Relaxed structures from a DFT study of C on Si's site in Si3N4 (P63/m)

They can include metastable forms, forms that only their symmetry keeps from distorting, and reference structures, such as a clean host or a free molecule. Many lattices were held, and may come from another functional. Learned potentials proposed many of the starting structures, and made any amorphous part.

A supercell with the defect (1 C, 96 N and 71 Si atoms, charge -1, net moment 1 μB), relaxed in HSE06:
168
Lattice="0 -13.173 0 11.4082 -6.5865 0 -3.8027 6.5865 11.6245" pbc="T T T"
N 8.609 -15.335 0.686
Si 2.459 -14.3 0.748
Si 10.012 -14.335 0.706
N 1.381 -11.198 0.73
N 8.994 -11.2 0.722
Si -0.209 -10.496 0.725
Si 7.392 -10.524 0.732
N 0.002 -8.778 0.716
N 4.833 -8.776 0.733
N 7.604 -8.801 0.73
Si 1.599 -8.109 0.717
Si 9.196 -8.114 0.732
Si 6.23 -7.742 0.725
N 1.445 -6.376 0.722
N 9.016 -6.388 0.74
N 5.182 -4.632 0.728
Si 3.663 -3.828 0.741
N 1.063 -2.174 0.727
N 5.151 -13.121 0.826
N 3.914 -2.087 0.845
C 5.135 -14.547 1.13
Si 7.699 -15.778 2.083
N 6.075 -15.063 2.117
N 10.384 -17.582 2.176
N 2.372 -13.357 2.202
N 9.995 -13.375 2.158
Si 5.163 -12.046 2.209
Si 9.828 -11.651 2.172
Si 2.205 -11.635 2.191
N 3.802 -10.974 2.194
N 6.581 -11.03 2.183
Si 4.014 -9.26 2.182
N 2.422 -8.56 2.175
N 10.043 -8.557 2.18
N 6.203 -6.792 2.181
Si 1.41 -5.416 2.168
Si 8.959 -5.402 2.174
Si 6.004 -5.064 2.177
N 0.014 -4.388 2.171
N 2.799 -4.371 2.171
N 7.575 -4.35 2.17
Si 0.226 -2.672 2.174
N 8.53 -15.3 3.573
Si 5.345 -14.672 3.64
Si 9.976 -14.328 3.603
N 1.365 -11.186 3.642
N 8.982 -11.202 3.624
Si -0.226 -10.49 3.63
Si 7.391 -10.507 3.631
N -0.033 -8.772 3.619
N 4.82 -8.757 3.631
N 7.606 -8.788 3.628
Si 1.569 -8.1 3.616
Si 9.196 -8.099 3.628
Si 6.227 -7.741 3.631
N 1.417 -6.369 3.62
N 8.997 -6.37 3.627
N 5.164 -4.618 3.636
Si 3.583 -3.902 3.643
N 1.005 -2.169 3.638
Si 2.401 -1.143 3.647
N 5.179 -12.953 3.676
N 3.767 -2.188 3.677
Si 5.172 -12.005 5.113
Si 2.2 -11.644 5.095
N 3.791 -10.965 5.098
N 6.588 -10.999 5.092
Si 4.001 -9.248 5.081
N 2.412 -8.55 5.058
N -1.432 -6.796 5.066
N 6.201 -6.791 5.082
Si 1.374 -5.431 5.083
Si 8.975 -5.426 5.085
Si -1.598 -5.07 5.079
Si 6.007 -5.066 5.084
N -0.008 -4.391 5.079
N 2.778 -4.414 5.095
N 7.595 -4.384 5.08
Si 0.202 -2.676 5.087
Si 7.786 -2.662 5.054
N -1.378 -1.959 5.085
N 6.199 -1.973 5.084
N 2.375 -0.198 5.1
N -1.031 2.182 5.084
N 8.606 -15.344 6.514
N 1.362 -11.21 6.546
N 8.984 -11.201 6.537
Si -0.218 -10.493 6.541
Si 7.397 -10.5 6.544
N -0.011 -8.78 6.516
N 4.823 -8.761 6.523
N 7.609 -8.783 6.54
Si 1.584 -8.104 6.519
Si 9.199 -8.102 6.543
Si -1.392 -7.743 6.523
Si 6.224 -7.744 6.534
N 1.389 -6.379 6.529
N 9.015 -6.376 6.541
N 5.172 -4.623 6.541
N 1.018 -2.185 6.539
Si 5.383 -1.524 6.546
Si 2.416 -1.158 6.547
N 5.208 -12.969 6.554
Si 3.584 -3.92 6.552
N 3.793 -2.202 6.558
N 2.429 -8.557 7.931
Si 5.185 -12.022 8.009
N 3.802 -10.985 7.992
N 6.601 -11.012 7.997
Si 4.009 -9.257 7.986
N -1.419 -6.796 7.98
N 6.217 -6.79 7.982
Si 1.374 -5.457 8.006
Si -1.589 -5.073 7.991
Si 6.017 -5.069 7.992
N 0.001 -4.399 7.997
N 2.782 -4.434 8.004
N 7.609 -4.393 7.993
Si 0.219 -2.687 7.996
Si 7.817 -2.675 7.981
N -1.358 -1.962 7.99
N 6.224 -1.986 7.992
N 2.394 -0.219 8.001
Si -2.413 1.158 7.998
Si 2.208 1.513 7.998
N -1.022 2.183 7.995
Si 7.408 -10.495 9.448
N -0.001 -8.787 9.421
N 4.899 -8.807 9.399
N 7.643 -8.78 9.443
Si 6.249 -7.753 9.429
Si -1.364 -7.748 9.437
N 1.394 -6.422 9.436
N -2.411 -4.618 9.45
N 5.183 -4.622 9.447
N 5.227 0.182 9.448
N 1.359 1.927 9.441
Si -0.197 2.685 9.45
N -2.786 4.421 9.433
Si 1.632 -8.162 9.453
Si 3.579 -3.949 9.468
N 1.031 -2.205 9.453
N 3.799 -2.224 9.47
Si -2.179 -1.517 9.453
Si 5.394 -1.543 9.452
Si 2.425 -1.163 9.459
N -2.349 0.217 9.46
N 2.468 -8.693 10.739
Si 3.988 -9.264 10.835
Si 5.202 -12.036 10.901
N 3.844 -11.009 10.893
N 6.611 -11.017 10.897
N -1.406 -6.802 10.898
N 6.218 -6.793 10.88
Si 1.388 -5.576 10.938
Si -1.578 -5.077 10.905
Si 6.032 -5.071 10.894
N 0.035 -4.451 10.939
N 2.78 -4.492 10.926
N 7.625 -4.386 10.899
Si 0.236 -2.727 10.909
Si 7.838 -2.667 10.897
N -1.349 -1.996 10.901
N 6.243 -1.974 10.908
N 2.398 -0.204 10.902
Si -2.383 1.181 10.909
Si 2.236 1.55 10.896
N -1.003 2.246 10.928
